Relaxed structures: P4/nmm ZrSiS(001) on I4/mcm TlInTe2(100)

10 cells of ZrSiS(001) on 2 of TlInTe2(100), with [100] along [001]; the film is strained by +2.0% and −3.7% in the plane and +0.9% along its normal. The learned potential PET-MAD placed the film on the substrate, for up to three pairs of terminations. DFT then relaxed up to 6 Å on each side of the interface, with the rest of the substrate held and the rest of the film rigid, and the same atoms of each slab alone.

The interface (24 In, 40 S, 40 Si, 48 Te, 24 Tl and 40 Zr atoms), relaxed in r2SCAN+rVV10:
216
Lattice="7.2302 0 0 0 17.0689 0 0 0 56" pbc="T T F"
Te 7.223 1.565 7.19
Te 3.606 6.982 7.194
Te 7.223 10.1 7.19
Te 3.606 15.516 7.194
In 1.802 0.013 8.66
In 5.417 0.005 8.659
In 1.802 8.547 8.66
In 5.417 8.539 8.659
Tl 1.807 4.28 8.914
Tl 5.425 4.254 8.911
Tl 1.807 12.815 8.914
Tl 5.425 12.788 8.911
Te 3.612 1.517 10.259
Te 7.227 7.028 10.255
Te 3.612 10.051 10.259
Te 7.227 15.563 10.255
Te 7.229 2.722 11.534
Te 3.615 5.811 11.534
Te 7.229 11.257 11.534
Te 3.615 14.345 11.534
Tl 1.808 0 13.063
Tl 5.423 0 13.063
In 1.808 4.267 13.063
In 5.423 4.267 13.063
Tl 1.808 8.534 13.063
Tl 5.423 8.534 13.063
In 1.808 12.802 13.063
In 5.423 12.802 13.063
Te 3.615 2.728 14.603
Te 0 5.806 14.603
Te 3.615 11.262 14.603
Te 0 14.341 14.603
Te 0 1.539 15.792
Te 3.615 6.995 15.792
Te 0 10.074 15.792
Te 3.615 15.53 15.792
In 1.808 0 17.331
In 5.423 0 17.331
Tl 1.808 4.267 17.331
Tl 5.423 4.267 17.331
In 1.808 8.534 17.331
In 5.423 8.534 17.331
Tl 1.808 12.802 17.331
Tl 5.423 12.802 17.331
Te 3.615 1.539 18.87
Te 0 6.995 18.87
Te 3.615 10.074 18.87
Te 0 15.53 18.87
Te 0 2.728 20.059
Te 3.615 5.806 20.059
Te 0 11.262 20.059
Te 3.615 14.341 20.059
Tl 1.808 0 21.598
Tl 5.423 0 21.598
In 1.808 4.267 21.598
In 5.423 4.267 21.598
Tl 1.808 8.534 21.598
Tl 5.423 8.534 21.598
In 1.808 12.802 21.598
In 5.423 12.802 21.598
Te 3.615 2.728 23.137
Te 0 5.806 23.137
Te 3.615 11.262 23.137
Te 0 14.341 23.137
Te 0 1.539 24.326
Te 3.615 6.995 24.326
Te 0 10.074 24.326
Te 3.615 15.53 24.326
In 1.808 0 25.865
In 5.423 0 25.865
Tl 1.808 4.267 25.865
Tl 5.423 4.267 25.865
In 1.808 8.534 25.865
In 5.423 8.534 25.865
Tl 1.808 12.802 25.865
Tl 5.423 12.802 25.865
Te 3.615 1.55 27.378
Te 3.613 10.043 27.449
Te 0 15.523 27.377
Te 7.229 7.025 27.451
Te 3.614 14.377 28.52
Te 0.001 2.7 28.554
Te 3.618 5.78 28.691
Te 0 11.28 28.665
Tl 1.803 -0.001 29.957
Tl 5.414 17.066 29.956
Tl 5.493 8.43 30.118
Tl 1.88 8.642 30.116
In 1.805 4.179 30.196
In 5.416 4.157 30.198
In 1.799 12.914 30.157
In 5.416 12.891 30.157
Te 3.602 2.487 31.538
Te 7.214 14.569 31.505
Te 7.219 5.687 31.703
Te 3.599 11.418 31.69
S 1.789 0.081 34.324
S 5.409 0.081 34.324
S 1.778 3.505 34.413
S 5.42 3.506 34.414
S 1.82 6.939 34.376
S 5.378 6.939 34.374
S 1.762 10.297 34.383
S 5.437 10.297 34.384
S 1.808 13.731 34.414
S 5.391 13.731 34.413
Zr 3.599 1.793 35.336
Zr 7.214 5.211 35.329
Zr 3.599 12.025 35.333
Zr 7.214 15.442 35.343
Zr 7.214 1.795 35.355
Zr 3.599 5.208 35.366
Zr 3.599 8.623 35.379
Zr 7.214 8.613 35.379
Zr 7.214 12.028 35.367
Zr 3.599 15.44 35.357
Si 3.599 0.086 37.536
Si 7.214 0.082 37.537
Si 1.791 1.789 37.522
Si 5.407 1.789 37.523
Si 3.599 3.494 37.544
Si 7.214 3.501 37.541
Si 1.791 5.205 37.526
Si 5.407 5.205 37.526
Si 7.214 6.906 37.546
Si 1.791 8.618 37.538
Si 5.407 8.618 37.538
Si 3.599 10.329 37.547
Si 1.792 12.031 37.527
Si 5.406 12.031 37.527
Si 3.599 13.735 37.542
Si 7.214 13.742 37.545
Si 1.792 15.447 37.524
Si 5.406 15.447 37.524
Si 3.599 6.91 37.552
Si 7.214 10.325 37.553
Zr 1.791 0.084 39.735
Zr 5.406 0.084 39.735
Zr 1.791 3.497 39.735
Zr 5.406 3.497 39.735
Zr 1.791 6.911 39.735
Zr 5.406 6.911 39.735
Zr 1.791 10.325 39.735
Zr 5.406 10.325 39.735
Zr 1.791 13.739 39.735
Zr 5.406 13.739 39.735
S 3.599 1.791 40.634
S 7.214 1.791 40.634
S 3.599 5.205 40.634
S 7.214 5.205 40.634
S 3.599 8.618 40.634
S 7.214 8.618 40.634
S 3.599 12.032 40.634
S 7.214 12.032 40.634
S 3.599 15.446 40.634
S 7.214 15.446 40.634
S 1.791 0.084 42.639
S 5.406 0.084 42.639
S 1.791 3.498 42.639
S 5.406 3.498 42.639
S 1.791 6.911 42.639
S 5.406 6.911 42.639
S 1.791 10.325 42.639
S 5.406 10.325 42.639
S 1.791 13.739 42.639
S 5.406 13.739 42.639
Zr 3.599 1.79 43.539
Zr 7.214 1.79 43.539
Zr 3.599 5.204 43.539
Zr 7.214 5.204 43.539
Zr 3.599 8.618 43.539
Zr 7.214 8.618 43.539
Zr 3.599 12.032 43.539
Zr 7.214 12.032 43.539
Zr 3.599 15.445 43.539
Zr 7.214 15.445 43.539
Si 3.598 0.084 45.718
Si 7.213 0.084 45.718
Si 1.789 1.792 45.694
Si 5.404 1.792 45.694
Si 3.598 3.498 45.718
Si 7.213 3.498 45.718
Si 1.789 5.205 45.694
Si 5.404 5.205 45.694
Si 3.598 6.911 45.718
Si 7.213 6.911 45.718
Si 1.789 8.619 45.694
Si 5.404 8.619 45.694
Si 3.598 10.325 45.718
Si 7.213 10.325 45.718
Si 1.789 12.033 45.694
Si 5.404 12.033 45.694
Si 3.598 13.739 45.718
Si 7.213 13.739 45.718
Si 1.789 15.447 45.694
Si 5.404 15.447 45.694
Zr 1.792 0.087 47.875
Zr 5.408 0.087 47.875
Zr 1.792 3.501 47.875
Zr 5.408 3.501 47.875
Zr 1.792 6.915 47.875
Zr 5.408 6.915 47.875
Zr 1.792 10.328 47.875
Zr 5.408 10.328 47.875
Zr 1.792 13.742 47.875
Zr 5.408 13.742 47.875
S 3.599 1.794 48.843
S 7.214 1.794 48.843
S 3.599 5.208 48.843
S 7.214 5.208 48.843
S 3.599 8.621 48.843
S 7.214 8.621 48.843
S 3.599 12.035 48.843
S 7.214 12.035 48.843
S 3.599 15.449 48.843
S 7.214 15.449 48.843

The strained slab of P4/nmm ZrSiS(001) alone (40 S, 40 Si and 40 Zr atoms), relaxed in r2SCAN+rVV10:
120
Lattice="7.2302 0 0 0 17.0689 0 0 0 28" pbc="T T F"
S 1.789 0.085 6.737
S 5.404 0.085 6.737
S 1.789 3.499 6.737
S 5.404 3.499 6.737
S 1.789 6.913 6.737
S 5.404 6.913 6.737
S 1.789 10.326 6.737
S 5.404 10.326 6.737
S 1.789 13.74 6.737
S 5.404 13.74 6.737
Zr 3.596 1.792 7.724
Zr 7.212 1.792 7.724
Zr 3.596 5.206 7.724
Zr 7.212 5.206 7.724
Zr 3.596 8.62 7.724
Zr 7.212 8.62 7.724
Zr 3.596 12.033 7.724
Zr 7.212 12.033 7.724
Zr 3.596 15.447 7.724
Zr 7.212 15.447 7.724
Si 3.596 0.085 9.911
Si 7.212 0.085 9.911
Si 1.789 1.792 9.895
Si 5.404 1.792 9.895
Si 3.596 3.499 9.911
Si 7.212 3.499 9.911
Si 1.789 5.206 9.895
Si 5.404 5.206 9.895
Si 3.596 6.912 9.911
Si 7.212 6.912 9.911
Si 1.789 8.619 9.895
Si 5.404 8.619 9.895
Si 3.596 10.326 9.911
Si 7.212 10.326 9.911
Si 1.789 12.033 9.895
Si 5.404 12.033 9.895
Si 3.596 13.74 9.911
Si 7.212 13.74 9.911
Si 1.789 15.447 9.895
Si 5.404 15.447 9.895
Zr 1.789 0.085 12.103
Zr 5.404 0.085 12.103
Zr 1.789 3.498 12.103
Zr 5.404 3.498 12.103
Zr 1.789 6.912 12.103
Zr 5.404 6.912 12.103
Zr 1.789 10.326 12.103
Zr 5.404 10.326 12.103
Zr 1.789 13.74 12.103
Zr 5.404 13.74 12.103
S 3.596 1.792 13.002
S 7.211 1.792 13.002
S 3.596 5.206 13.002
S 7.211 5.206 13.002
S 3.596 8.619 13.002
S 7.211 8.619 13.002
S 3.596 12.033 13.002
S 7.211 12.033 13.002
S 3.596 15.447 13.002
S 7.211 15.447 13.002
S 1.789 0.085 15.008
S 5.404 0.085 15.008
S 1.789 3.499 15.008
S 5.404 3.499 15.008
S 1.789 6.912 15.008
S 5.404 6.912 15.008
S 1.789 10.326 15.008
S 5.404 10.326 15.008
S 1.789 13.74 15.008
S 5.404 13.74 15.008
Zr 3.596 1.792 15.907
Zr 7.212 1.792 15.907
Zr 3.596 5.205 15.907
Zr 7.212 5.205 15.907
Zr 3.596 8.619 15.907
Zr 7.212 8.619 15.907
Zr 3.596 12.033 15.907
Zr 7.212 12.033 15.907
Zr 3.596 15.447 15.907
Zr 7.212 15.447 15.907
Si 3.596 0.085 18.087
Si 7.211 0.085 18.087
Si 1.787 1.793 18.063
Si 5.402 1.793 18.063
Si 3.596 3.499 18.087
Si 7.211 3.499 18.087
Si 1.787 5.207 18.063
Si 5.402 5.207 18.063
Si 3.596 6.912 18.087
Si 7.211 6.912 18.087
Si 1.787 8.62 18.063
Si 5.402 8.62 18.063
Si 3.596 10.326 18.087
Si 7.211 10.326 18.087
Si 1.787 12.034 18.063
Si 5.402 12.034 18.063
Si 3.596 13.74 18.087
Si 7.211 13.74 18.087
Si 1.787 15.448 18.063
Si 5.402 15.448 18.063
Zr 1.79 0.088 20.243
Zr 5.405 0.088 20.243
Zr 1.79 3.502 20.243
Zr 5.405 3.502 20.243
Zr 1.79 6.916 20.243
Zr 5.405 6.916 20.243
Zr 1.79 10.329 20.243
Zr 5.405 10.329 20.243
Zr 1.79 13.743 20.243
Zr 5.405 13.743 20.243
S 3.597 1.795 21.211
S 7.212 1.795 21.211
S 3.597 5.209 21.211
S 7.212 5.209 21.211
S 3.597 8.623 21.211
S 7.212 8.623 21.211
S 3.597 12.036 21.211
S 7.212 12.036 21.211
S 3.597 15.45 21.211
S 7.212 15.45 21.211
